Relaxed crystal structures

BaIn4Te7 (Pmn21), relaxed in r2SCAN+rVV10:
{"group": "Pmn2_1", "cell": {"a": 17.36, "b": 7.34, "c": 6.999}, "sites": [["Ba", "2a", 0, 0.1164, 0], ["In", "4b", 0.1216, 0.6575, 0.3063], ["In", "4b", 0.25, 0.8256, 0.8152], ["Te", "2a", 0, 0.8678, 0.447], ["Te", "4b", 0.1064, 0.6917, 0.9112], ["Te", "4b", 0.1067, 0.2989, 0.4261], ["Te", "4b", 0.2322, 0.1991, 0.9113]]}

Tl4BaTe7 (C2), relaxed in r2SCAN+rVV10:
{"group": "C2", "cell": {"a": 17.634, "b": 8.771, "c": 5.72, "beta": 81.54}, "sites": [["Ba", "2a", 0, 0.27, 0], ["Tl", "4c", 0.1377, 0.8685, -0.0336], ["Tl", "4c", 0.2502, 0.2984, 0.6008], ["Te", "2b", 0, 0.84, 0.5], ["Te", "4c", 0.1112, 1.0847, 0.4823], ["Te", "4c", 0.391, 0.0524, 0.3846], ["Te", "4c", 0.3402, 0.9949, 0.8696]]}

BaGa4Te7 (Pmn21), relaxed in r2SCAN+rVV10:
{"group": "Pmn2_1", "cell": {"a": 16.611, "b": 7.026, "c": 6.743}, "sites": [["Ba", "2a", 0, 0.1451, 0], ["Ga", "4b", 0.1215, 0.6654, 0.3326], ["Ga", "4b", 0.251, 0.8212, 0.8468], ["Te", "2a", 0, 0.864, 0.4667], ["Te", "4b", 0.1111, 0.6908, 0.9479], ["Te", "4b", 0.1112, 0.3149, 0.4537], ["Te", "4b", 0.2395, 0.1843, 0.9517]]}

BaIn4Te7 (P4/mbm), relaxed in r2SCAN+rVV10:
{"group": "P4/mbm", "cell": {"a": 8.329, "c": 11.296}, "sites": [["Ba", "2a", 0, 0, 0], ["In", "4e", 0, 0, 0.3497], ["In", "4f", 0, 0.5, 0.3361], ["Te", "2d", 0, 0.5, 0], ["Te", "8k", 0.1885, 0.6885, 0.1821], ["Te", "4h", 0.3183, 0.8183, 0.5]]}

Tl4BaTe7 (P4/mbm), relaxed in r2SCAN+rVV10:
{"group": "P4/mbm", "cell": {"a": 8.363, "c": 11.433}, "sites": [["Ba", "2a", 0, 0, 0], ["Tl", "4e", 0, 0, 0.3444], ["Tl", "4f", 0, 0.5, 0.335], ["Te", "2d", 0, 0.5, 0], ["Te", "8k", 0.191, 0.691, 0.176], ["Te", "4h", 0.3133, 0.8133, 0.5]]}

Tl4BaSe7 (P4/mbm), relaxed in r2SCAN+rVV10:
{"group": "P4/mbm", "cell": {"a": 7.841, "c": 10.773}, "sites": [["Ba", "2a", 0, 0, 0], ["Tl", "4e", 0, 0, 0.3424], ["Tl", "4f", 0, 0.5, 0.3312], ["Se", "2d", 0, 0.5, 0], ["Se", "8k", 0.1807, 0.6807, 0.1668], ["Se", "4h", 0.3196, 0.8196, 0.5]]}

Tl4BaSe7 (P4212), relaxed in r2SCAN+rVV10:
{"group": "P42_12", "cell": {"a": 7.9, "c": 10.681}, "sites": [["Ba", "2c", 0, 0.5, 0.3377], ["Tl", "2c", 0, 0.5, 0.9946], ["Tl", "2c", 0, 0.5, 0.683], ["Tl", "4d", 0, 0, 0.3292], ["Se", "2a", 0, 0, 0], ["Se", "8g", 0.8219, 0.1827, 0.1682], ["Se", "4f", 0.1806, 0.1806, 0.5]]}

Tl4CaTe7 (P4/mbm), no spin, relaxed in r2SCAN+rVV10:
{"group": "P4/mbm", "cell": {"a": 8.195, "c": 11.367}, "sites": [["Ca", "2a", 0, 0, 0], ["Tl", "4e", 0, 0, 0.3416], ["Tl", "4f", 0, 0.5, 0.3304], ["Te", "2d", 0, 0.5, 0], ["Te", "8k", 0.1976, 0.6976, 0.1669], ["Te", "4h", 0.3117, 0.8117, 0.5]]}

Tl4MgTe7 (P-421m), relaxed in r2SCAN+rVV10:
{"group": "P-42_1m", "cell": {"a": 8.196, "c": 11.338}, "sites": [["Tl", "2a", 0, 0, 0], ["Tl", "4d", 0, 0, 0.3387], ["Mg", "2c", 0, 0.5, 0.3444], ["Tl", "2c", 0, 0.5, 0.6649], ["Te", "2c", 0, 0.5, 0.0068], ["Te", "4e", 0.1828, 0.6828, 0.1798], ["Te", "4e", 0.8101, 0.6899, 0.4994], ["Te", "4e", 0.1935, 0.6935, 0.8256]]}

Tl4BaS7 (Pmn21), relaxed in r2SCAN+rVV10:
{"group": "Pmn2_1", "cell": {"a": 15.946, "b": 6.655, "c": 6.091}, "sites": [["Ba", "2a", 0, 0.1456, 0], ["Tl", "4b", 0.117, 0.6721, 0.415], ["Tl", "4b", 0.2526, 0.8028, 0.9294], ["S", "2a", 0, 0.9084, 0.5069], ["S", "4b", 0.1052, 0.7052, 0.9909], ["S", "4b", 0.1002, 0.3034, 0.4924], ["S", "4b", 0.2357, 0.1919, 0.9923]]}

Tl4RaSe7 (Pmn21), relaxed in r2SCAN+rVV10:
{"group": "Pmn2_1", "cell": {"a": 16.409, "b": 6.907, "c": 6.497}, "sites": [["Ra", "2a", 0, 0.1631, 0], ["Tl", "4b", 0.1187, 0.6738, 0.3873], ["Tl", "4b", 0.2498, 0.8054, 0.8998], ["Se", "2a", 0, 0.908, 0.502], ["Se", "4b", 0.1008, 0.6966, 0.9761], ["Se", "4b", 0.1014, 0.3053, 0.4865], ["Se", "4b", 0.2313, 0.193, 0.9783]]}

Tl4RaSe7 (Pmn21), relaxed in r2SCAN:
{"group": "Pmn2_1", "cell": {"a": 16.563, "b": 7.017, "c": 6.594}, "sites": [["Ra", "2a", 0, 0.1484, 0], ["Tl", "4b", 0.1187, 0.6715, 0.3815], ["Tl", "4b", 0.2508, 0.8085, 0.8945], ["Se", "2a", 0, 0.9019, 0.4943], ["Se", "4b", 0.1036, 0.6992, 0.975], ["Se", "4b", 0.102, 0.3066, 0.4764], ["Se", "4b", 0.234, 0.1897, 0.977]]}

Tl4RaSe7 (Pc), no spin, relaxed in r2SCAN+rVV10:
{"group": "Pn", "cell": {"a": 8.199, "b": 6.98, "c": 13.197, "beta": 90.43}, "sites": [["Ra", "2a", 0.015, 0.3108, 0.255], ["Tl", "2a", 0.5094, 0.3432, 0.0713], ["Tl", "2a", 0.2521, 0.7983, 0.0601], ["Tl", "2a", 0.7705, 0.8198, 0.0799], ["Tl", "2a", 0.4822, 0.9745, 0.306], ["Se", "2a", 0.0133, 0.0477, 0.0131], ["Se", "2a", 0.5189, -0.0161, 0.9856], ["Se", "2a", 0.2771, 0.4878, -0.0486], ["Se", "2a", 0.8117, 0.461, 0.0307], ["Se", "2a", 0.4347, 0.3467, 0.2658], ["Se", "2a", 0.1988, 0.8135, 0.2575], ["Se", "2a", 0.7881, 0.8852, 0.2755]]}

Tl4RaSe7 (Pc), relaxed in r2SCAN+rVV10:
{"group": "Pc", "cell": {"a": 8.019, "b": 6.917, "c": 13.695, "beta": 94.26}, "sites": [["Ra", "2a", 0, 0.0605, 0], ["Tl", "2a", 0.8712, 0.5725, 0.7656], ["Tl", "2a", 0.3275, 0.5878, 0.2625], ["Tl", "2a", 0.5308, 0.0505, 0.1687], ["Tl", "2a", 0.6108, 0.5922, 0.0143], ["Se", "2a", 0.1316, 0.5292, 0.8949], ["Se", "2a", 0.238, 0.0492, 0.7236], ["Se", "2a", 0.3783, 0.6111, 0.6009], ["Se", "2a", 0.5583, 0.0445, 0.4784], ["Se", "2a", 0.641, 0.6312, 0.3537], ["Se", "2a", 0.8398, 0.0454, 0.2441], ["Se", "2a", 0.9257, 0.5437, 0.0875]]}

Tl4RaSe7 (Cmm2), no spin, relaxed in r2SCAN+rVV10:
{"group": "Cmm2", "cell": {"a": 8.229, "b": 16.61, "c": 5.36}, "sites": [["Ra", "2a", 0, 0, 0.01], ["Tl", "4e", 0, 0.3884, 0.2903], ["Tl", "4c", 0.25, 0.25, 0.7347], ["Se", "2b", 0, 0.5, 0.9493], ["Se", "4e", 0, 0.2401, 0.0578], ["Se", "8f", 0.2136, 0.1087, 0.5181]]}

Tl4BaSe7 (Pmn21), relaxed in r2SCAN+rVV10:
{"group": "Pmn2_1", "cell": {"a": 16.386, "b": 6.907, "c": 6.443}, "sites": [["Ba", "2a", 0, 0.1393, 0], ["Tl", "4b", 0.119, 0.6664, 0.378], ["Tl", "4b", 0.2504, 0.8113, 0.889], ["Se", "2a", 0, 0.9019, 0.4934], ["Se", "4b", 0.1013, 0.6991, 0.964], ["Se", "4b", 0.1001, 0.2974, 0.4734], ["Se", "4b", 0.2304, 0.1984, 0.9643]]}
